Relaxed crystal structures

V9Fe3Ga4 (Pm), relaxed in r2SCAN:
{"group": "Pm", "cell": {"a": 4.711, "b": 4.67, "c": 9.435, "beta": 90.25}, "sites": [["V", "1a", 0, 0, 0], ["V", "1a", 0.0105, 0, 0.4989], ["V", "1a", 0.5078, 0, 1.0017], ["V", "1b", 0.2522, 0.5, 0.3767], ["V", "1b", 0.2526, 0.5, 0.8764], ["V", "2c", 0.7526, 0.2486, 0.75], ["V", "2c", 0.7596, 0.2465, 0.2526], ["Fe", "1a", 0.5063, 0, 0.5002], ["Fe", "1b", 0.2546, 0.5, 0.1274], ["Fe", "1b", 0.2534, 0.5, 0.6254], ["Ga", "1a", 0.2556, 0, 0.7496], ["Ga", "1a", 0.2578, 0, 0.2504], ["Ga", "1b", 0.7516, 0.5, 0.5016], ["Ga", "1b", 0.7547, 0.5, 0.0018]]}

V9Fe3Ga4 (P-43m), relaxed in r2SCAN:
{"group": "P-43m", "cell": {"a": 5.949}, "sites": [["Ga", "4e", 0.2533, 0.2533, 0.2533], ["V", "4e", 0.7477, 0.7477, 0.7477], ["V", "1a", 0, 0, 0], ["V", "1b", 0.5, 0.5, 0.5], ["V", "3d", 0.5, 0, 0], ["Fe", "3c", 0, 0.5, 0.5]]}

MnFeGa (P4/mmm), relaxed in r2SCAN:
{"group": "P4/mmm", "cell": {"a": 3.801, "c": 10.74}, "sites": [["Ga", "1a", 0, 0, 0], ["Ga", "1c", 0.5, 0.5, 0], ["Mn", "4i", 0, 0.5, 0.1755], ["Ga", "2g", 0, 0, 0.339], ["Fe", "2h", 0.5, 0.5, 0.3455], ["Fe", "2e", 0, 0.5, 0.5]]}

FeGaAl (Pmmm), relaxed in r2SCAN:
{"group": "Pmmm", "cell": {"a": 2.6, "b": 4.206, "c": 4.24}, "sites": [["Fe", "1a", 0, 0, 0], ["Ga", "1f", 0.5, 0.5, 0], ["Al", "1d", 0.5, 0, 0.5]]}

FeGaAl (P4/nmm), relaxed in r2SCAN:
{"group": "P4/nmm", "origin": 2, "cell": {"a": 3.078, "c": 8.253}, "sites": [["Fe", "2c", 0.25, 0.25, 0.2511], ["Al", "2c", 0.25, 0.25, 0.594], ["Ga", "2c", 0.25, 0.25, 0.9081]]}
